Relaxed structures from a DFT study of SiIN(CH3)2 adsorbed on Si-terminated C49-TiSi2(021) (axes a < c < b)

They can include metastable forms and reference structures, such as a clean host or a free molecule. Learned potentials proposed many of the starting structures, and made any amorphous part.

A slab (C2H6INSi61Ti30), relaxed in rev-vdW-DF2 with the first 50 atoms held:
101
Lattice="11.7086 0 0 -1.6479 11.592 0 0 0 25" pbc="T T F"
Si 1.822 2.099 6
Si 10.859 4.418 6
Si 8.188 6.736 6
Si 5.517 9.055 6
Si 2.845 11.373 6
Si 8.806 2.053 6.371
Si 6.135 4.371 6.371
Si 3.464 6.689 6.371
Si 0.793 9.008 6.371
Si 9.83 11.326 6.371
Ti 7.108 0.096 7.026
Ti 4.437 2.414 7.026
Ti 1.766 4.732 7.026
Ti -0.906 7.051 7.026
Ti 8.132 9.369 7.026
Ti 11.299 2.226 7.299
Ti 8.627 4.544 7.299
Ti 5.956 6.863 7.299
Ti 3.285 9.181 7.299
Ti 0.614 11.499 7.299
Si 9.6 0.269 7.954
Si 6.929 2.587 7.954
Si 4.258 4.906 7.954
Si 1.586 7.224 7.954
Si -1.085 9.543 7.954
Si 4.876 0.222 8.325
Si 2.205 2.541 8.325
Si -0.466 4.859 8.325
Si 8.571 7.177 8.325
Si 5.9 9.496 8.325
Si 0.732 0.844 9.162
Si 9.77 3.162 9.162
Si 7.098 5.481 9.162
Si 4.427 7.799 9.162
Si 1.756 10.117 9.162
Si 7.717 0.797 9.533
Si 5.045 3.115 9.533
Si 2.374 5.434 9.533
Si -0.297 7.752 9.533
Si 8.74 10.07 9.533
Ti 3.347 1.158 10.188
Ti 0.676 3.477 10.188
Ti 9.713 5.795 10.188
Ti 7.042 8.114 10.188
Ti 4.371 10.432 10.188
Ti 10.209 0.97 10.46
Ti 7.538 3.289 10.46
Ti 4.866 5.607 10.46
Ti 2.195 7.926 10.46
Ti -0.476 10.244 10.46
Si 5.846 1.338 11.13
Si 3.17 3.659 11.13
Si 0.503 5.973 11.133
Si 9.551 8.291 11.129
Si 6.853 10.604 11.159
Si 1.152 1.326 11.517
Si 10.19 3.642 11.513
Si 7.518 5.95 11.502
Si 4.818 8.25 11.489
Si 2.157 10.605 11.498
Si 8.714 1.951 12.317
Si 6.042 4.259 12.32
Si 0.704 8.899 12.321
Si 9.746 11.22 12.322
Si 3.382 6.615 12.416
Si 3.927 1.836 12.78
Si 1.261 4.141 12.797
Si 10.3 6.457 12.809
Si 7.691 8.772 12.807
Si 4.937 11.148 12.846
Ti 11.255 2.18 13.338
Ti 8.584 4.491 13.332
Ti 5.946 6.802 13.298
Ti 3.232 9.185 13.325
Ti 0.575 11.448 13.346
Ti 6.451 2.061 13.611
Ti 3.79 4.364 13.592
Ti 1.117 6.669 13.584
Ti 10.176 9.004 13.619
Ti 7.505 11.34 13.577
Si 8.504 7.056 14.347
Si 5.802 9.31 14.26
Si 4.721 0.17 14.37
Si 2.148 2.443 14.352
Si -0.539 4.761 14.351
Si 8.892 2.147 14.629
Si 6.216 4.475 14.638
Si 0.913 9.091 14.645
Si 9.911 11.43 14.637
Si 3.578 6.678 14.818
Si 3.677 8.819 15.766
N 5.479 9.268 16.207
H 5.068 11.359 16.31
H 6.121 7.266 16.528
H 6.714 10.877 16.831
C 5.648 10.599 16.851
C 6.236 8.256 16.986
H 7.305 8.522 17
I 2.46 9.116 17.942
H 5.296 10.549 17.893
H 5.844 8.234 18.015

A slab (C2H6INSi61Ti30), relaxed in rev-vdW-DF2 with the first 50 atoms held:
101
Lattice="11.7086 0 0 -1.6479 11.592 0 0 0 25" pbc="T T F"
Si 1.822 2.099 6
Si 10.859 4.418 6
Si 8.188 6.736 6
Si 5.517 9.055 6
Si 2.845 11.373 6
Si 8.806 2.053 6.371
Si 6.135 4.371 6.371
Si 3.464 6.689 6.371
Si 0.793 9.008 6.371
Si 9.83 11.326 6.371
Ti 7.108 0.096 7.026
Ti 4.437 2.414 7.026
Ti 1.766 4.732 7.026
Ti -0.906 7.051 7.026
Ti 8.132 9.369 7.026
Ti 11.299 2.226 7.299
Ti 8.627 4.544 7.299
Ti 5.956 6.863 7.299
Ti 3.285 9.181 7.299
Ti 0.614 11.499 7.299
Si 9.6 0.269 7.954
Si 6.929 2.587 7.954
Si 4.258 4.906 7.954
Si 1.586 7.224 7.954
Si -1.085 9.543 7.954
Si 4.876 0.222 8.325
Si 2.205 2.541 8.325
Si -0.466 4.859 8.325
Si 8.571 7.177 8.325
Si 5.9 9.496 8.325
Si 0.732 0.844 9.162
Si 9.77 3.162 9.162
Si 7.098 5.481 9.162
Si 4.427 7.799 9.162
Si 1.756 10.117 9.162
Si 7.717 0.797 9.533
Si 5.045 3.115 9.533
Si 2.374 5.434 9.533
Si -0.297 7.752 9.533
Si 8.74 10.07 9.533
Ti 3.347 1.158 10.188
Ti 0.676 3.477 10.188
Ti 9.713 5.795 10.188
Ti 7.042 8.114 10.188
Ti 4.371 10.432 10.188
Ti 10.209 0.97 10.46
Ti 7.538 3.289 10.46
Ti 4.866 5.607 10.46
Ti 2.195 7.926 10.46
Ti -0.476 10.244 10.46
Si 5.837 1.34 11.135
Si 0.494 5.985 11.133
Si 9.536 8.29 11.136
Si 6.876 10.608 11.13
Si 3.174 3.648 11.154
Si 1.142 1.301 11.51
Si 10.181 3.636 11.51
Si 7.513 5.96 11.514
Si 4.843 8.279 11.515
Si 2.168 10.592 11.515
Si 8.707 1.94 12.324
Si 6.041 4.263 12.321
Si 3.37 6.586 12.325
Si 0.699 8.901 12.342
Si 9.736 11.211 12.313
Si 3.916 1.823 12.835
Si 1.234 4.178 12.784
Si 10.283 6.462 12.822
Si 7.615 8.783 12.813
Si 4.977 11.101 12.771
Ti 11.248 2.18 13.31
Ti 8.576 4.487 13.334
Ti 5.911 6.807 13.333
Ti 3.247 9.137 13.346
Ti 0.58 11.42 13.374
Ti 6.455 2.043 13.614
Ti 3.796 4.383 13.611
Ti 1.114 6.691 13.624
Ti 10.134 9.019 13.588
Ti 7.52 11.322 13.613
Si 4.854 0.071 14.341
Si 2.078 2.513 14.386
Si -0.555 4.751 14.353
Si 8.477 7.093 14.36
Si 5.81 9.428 14.36
Si 8.891 2.142 14.635
Si 6.212 4.464 14.632
Si 3.549 6.792 14.64
Si 0.863 9.123 14.664
Si 9.899 11.422 14.716
Si 2.205 0.598 15.776
N 0.5 0.307 16.54
H -0.115 2.341 16.544
H -0.755 9.844 16.943
C -0.143 1.465 17.205
H 10.516 1.218 17.433
C -1.243 10.705 17.42
H 9.403 10.465 17.579
I 3.663 0.666 17.822
H 0.394 1.693 18.139
H -0.754 10.91 18.384

A slab (C2H6INSi61Ti30), relaxed in rev-vdW-DF2 with the first 50 atoms held:
101
Lattice="11.7086 0 0 -1.6479 11.592 0 0 0 25" pbc="T T F"
Si 1.822 2.099 6
Si 10.859 4.418 6
Si 8.188 6.736 6
Si 5.517 9.055 6
Si 2.845 11.373 6
Si 8.806 2.053 6.371
Si 6.135 4.371 6.371
Si 3.464 6.689 6.371
Si 0.793 9.008 6.371
Si 9.83 11.326 6.371
Ti 7.108 0.096 7.026
Ti 4.437 2.414 7.026
Ti 1.766 4.732 7.026
Ti -0.906 7.051 7.026
Ti 8.132 9.369 7.026
Ti 11.299 2.226 7.299
Ti 8.627 4.544 7.299
Ti 5.956 6.863 7.299
Ti 3.285 9.181 7.299
Ti 0.614 11.499 7.299
Si 9.6 0.269 7.954
Si 6.929 2.587 7.954
Si 4.258 4.906 7.954
Si 1.586 7.224 7.954
Si -1.085 9.543 7.954
Si 4.876 0.222 8.325
Si 2.205 2.541 8.325
Si -0.466 4.859 8.325
Si 8.571 7.177 8.325
Si 5.9 9.496 8.325
Si 0.732 0.844 9.162
Si 9.77 3.162 9.162
Si 7.098 5.481 9.162
Si 4.427 7.799 9.162
Si 1.756 10.117 9.162
Si 7.717 0.797 9.533
Si 5.045 3.115 9.533
Si 2.374 5.434 9.533
Si -0.297 7.752 9.533
Si 8.74 10.07 9.533
Ti 3.347 1.158 10.188
Ti 0.676 3.477 10.188
Ti 9.713 5.795 10.188
Ti 7.042 8.114 10.188
Ti 4.371 10.432 10.188
Ti 10.209 0.97 10.46
Ti 7.538 3.289 10.46
Ti 4.866 5.607 10.46
Ti 2.195 7.926 10.46
Ti -0.476 10.244 10.46
Si 5.855 1.335 11.133
Si 3.169 3.654 11.138
Si 0.503 5.972 11.138
Si 9.536 8.295 11.137
Si 6.864 10.607 11.125
Si 1.155 1.321 11.516
Si 10.172 3.644 11.503
Si 7.517 5.955 11.521
Si 4.844 8.277 11.516
Si 2.17 10.597 11.517
Si 8.717 1.941 12.302
Si 6.05 4.257 12.334
Si 3.369 6.581 12.323
Si 0.694 8.905 12.329
Si 9.751 11.263 12.406
Si 3.965 1.822 12.779
Si 1.265 4.158 12.815
Si 10.286 6.47 12.792
Si 7.615 8.771 12.804
Si 4.939 11.093 12.81
Ti 11.266 2.218 13.334
Ti 8.595 4.48 13.348
Ti 5.903 6.803 13.337
Ti 3.233 9.12 13.332
Ti 0.591 11.461 13.352
Ti 7.454 11.319 13.543
Ti 6.514 2.036 13.617
Ti 3.799 4.365 13.614
Ti 1.112 6.691 13.627
Ti 10.14 9.008 13.603
Si 2.177 2.418 14.326
Si -0.576 4.784 14.347
Si 4.797 0.143 14.365
Si 8.496 7.07 14.355
Si 5.815 9.403 14.351
Si 6.228 4.459 14.65
Si 3.543 6.781 14.635
Si 0.872 9.105 14.646
Si 8.912 2.069 14.714
Si 9.875 11.336 14.802
Si 11.388 1.879 15.824
N 9.646 2.083 16.564
H 9.816 4.2 16.718
H 9.242 0.008 16.803
C 9.412 3.355 17.292
C 9.13 0.945 17.366
H 8.328 3.5 17.424
H 8.06 1.103 17.575
I 1.147 2.211 17.836
H 9.689 0.877 18.312
H 9.906 3.319 18.275

A slab (C2H6INSi61Ti30), relaxed in rev-vdW-DF2 with the first 50 atoms held:
101
Lattice="11.7086 0 0 -1.6479 11.592 0 0 0 25" pbc="T T F"
Si 1.822 2.099 6
Si 10.859 4.418 6
Si 8.188 6.736 6
Si 5.517 9.055 6
Si 2.845 11.373 6
Si 8.806 2.053 6.371
Si 6.135 4.371 6.371
Si 3.464 6.689 6.371
Si 0.793 9.008 6.371
Si 9.83 11.326 6.371
Ti 7.108 0.096 7.026
Ti 4.437 2.414 7.026
Ti 1.766 4.732 7.026
Ti -0.906 7.051 7.026
Ti 8.132 9.369 7.026
Ti 11.299 2.226 7.299
Ti 8.627 4.544 7.299
Ti 5.956 6.863 7.299
Ti 3.285 9.181 7.299
Ti 0.614 11.499 7.299
Si 9.6 0.269 7.954
Si 6.929 2.587 7.954
Si 4.258 4.906 7.954
Si 1.586 7.224 7.954
Si -1.085 9.543 7.954
Si 4.876 0.222 8.325
Si 2.205 2.541 8.325
Si -0.466 4.859 8.325
Si 8.571 7.177 8.325
Si 5.9 9.496 8.325
Si 0.732 0.844 9.162
Si 9.77 3.162 9.162
Si 7.098 5.481 9.162
Si 4.427 7.799 9.162
Si 1.756 10.117 9.162
Si 7.717 0.797 9.533
Si 5.045 3.115 9.533
Si 2.374 5.434 9.533
Si -0.297 7.752 9.533
Si 8.74 10.07 9.533
Ti 3.347 1.158 10.188
Ti 0.676 3.477 10.188
Ti 9.713 5.795 10.188
Ti 7.042 8.114 10.188
Ti 4.371 10.432 10.188
Ti 10.209 0.97 10.46
Ti 7.538 3.289 10.46
Ti 4.866 5.607 10.46
Ti 2.195 7.926 10.46
Ti -0.476 10.244 10.46
Si 5.84 1.337 11.139
Si 3.186 3.637 11.129
Si 0.495 5.991 11.114
Si 9.541 8.285 11.142
Si 6.867 10.608 11.133
Si 1.128 1.285 11.489
Si 10.147 3.626 11.495
Si 7.512 5.951 11.52
Si 4.845 8.275 11.515
Si 2.168 10.587 11.508
Si 8.689 1.933 12.323
Si 6.04 4.266 12.332
Si 3.377 6.588 12.325
Si 0.697 8.893 12.321
Si 9.728 11.201 12.324
Si 1.265 4.154 12.674
Si 7.621 8.773 12.81
Si 4.949 11.091 12.802
Si 3.938 1.818 12.874
Si 10.305 6.46 12.877
Ti 11.233 2.178 13.29
Ti 3.232 9.121 13.339
Ti 0.57 11.424 13.342
Ti 8.573 4.489 13.375
Ti 5.91 6.802 13.355
Ti 6.451 2.041 13.611
Ti 3.746 4.383 13.586
Ti 1.141 6.683 13.555
Ti 10.156 8.995 13.615
Ti 7.488 11.322 13.609
Si 1.966 2.325 14.301
Si -0.45 4.646 14.318
Si 4.811 0.093 14.376
Si 8.486 7.087 14.381
Si 5.828 9.412 14.37
Si 8.87 2.138 14.642
Si 6.185 4.456 14.647
Si 0.868 9.097 14.639
Si 9.921 11.432 14.637
Si 3.585 6.843 14.666
Si 1.944 4.71 15.445
N 1.855 2.862 16.167
H 3.98 2.888 16.331
H -0.24 2.67 16.456
C 3.108 2.527 16.896
H 3.183 1.433 17.006
C 0.697 2.433 16.978
H 0.743 1.347 17.158
I 1.951 5.95 17.687
H 0.725 2.965 17.942
H 3.096 3.004 17.887

A slab (C2H6INSi61Ti30), relaxed in rev-vdW-DF2 with the first 50 atoms held:
101
Lattice="11.7086 0 0 -1.6479 11.592 0 0 0 25" pbc="T T F"
Si 1.822 2.099 6
Si 10.859 4.418 6
Si 8.188 6.736 6
Si 5.517 9.055 6
Si 2.845 11.373 6
Si 8.806 2.053 6.371
Si 6.135 4.371 6.371
Si 3.464 6.689 6.371
Si 0.793 9.008 6.371
Si 9.83 11.326 6.371
Ti 7.108 0.096 7.026
Ti 4.437 2.414 7.026
Ti 1.766 4.732 7.026
Ti -0.906 7.051 7.026
Ti 8.132 9.369 7.026
Ti 11.299 2.226 7.299
Ti 8.627 4.544 7.299
Ti 5.956 6.863 7.299
Ti 3.285 9.181 7.299
Ti 0.614 11.499 7.299
Si 9.6 0.269 7.954
Si 6.929 2.587 7.954
Si 4.258 4.906 7.954
Si 1.586 7.224 7.954
Si -1.085 9.543 7.954
Si 4.876 0.222 8.325
Si 2.205 2.541 8.325
Si -0.466 4.859 8.325
Si 8.571 7.177 8.325
Si 5.9 9.496 8.325
Si 0.732 0.844 9.162
Si 9.77 3.162 9.162
Si 7.098 5.481 9.162
Si 4.427 7.799 9.162
Si 1.756 10.117 9.162
Si 7.717 0.797 9.533
Si 5.045 3.115 9.533
Si 2.374 5.434 9.533
Si -0.297 7.752 9.533
Si 8.74 10.07 9.533
Ti 3.347 1.158 10.188
Ti 0.676 3.477 10.188
Ti 9.713 5.795 10.188
Ti 7.042 8.114 10.188
Ti 4.371 10.432 10.188
Ti 10.209 0.97 10.46
Ti 7.538 3.289 10.46
Ti 4.866 5.607 10.46
Ti 2.195 7.926 10.46
Ti -0.476 10.244 10.46
Si 5.846 1.336 11.124
Si 3.179 3.656 11.127
Si 9.535 8.304 11.122
Si 6.867 10.611 11.132
Si 0.497 5.969 11.152
Si 1.151 1.321 11.513
Si 10.179 3.623 11.51
Si 7.51 5.972 11.508
Si 4.846 8.28 11.517
Si 2.175 10.601 11.517
Si 6.045 4.271 12.314
Si 3.38 6.584 12.324
Si 0.702 8.91 12.321
Si 9.736 11.217 12.312
Si 8.735 1.965 12.392
Si 3.929 1.819 12.79
Si 1.29 4.117 12.816
Si 10.258 6.496 12.802
Si 7.615 8.781 12.8
Si 4.949 11.1 12.79
Ti 11.286 2.156 13.342
Ti 8.563 4.516 13.299
Ti 5.916 6.801 13.347
Ti 3.243 9.134 13.34
Ti 0.56 11.447 13.341
Ti 6.448 2.044 13.573
Ti 3.802 4.355 13.608
Ti 1.141 6.716 13.596
Ti 10.147 9.002 13.61
Ti 7.477 11.316 13.592
Si 2.17 2.402 14.349
Si -0.524 4.837 14.276
Si 4.799 0.137 14.353
Si 8.452 7.106 14.362
Si 5.821 9.408 14.355
Si 6.234 4.436 14.64
Si 3.554 6.78 14.64
Si 0.873 9.108 14.636
Si 9.887 11.411 14.626
Si 8.763 2.077 14.768
Si 10.087 3.62 15.935
N 11.299 2.748 16.834
H 1.026 4.298 16.754
H 10.063 1.066 17.179
C 0.728 3.464 17.405
H 1.588 2.78 17.504
I 8.701 4.965 17.608
C 10.893 1.611 17.654
H 0.034 0.916 17.771
H 0.485 3.869 18.407
H 10.567 1.932 18.662
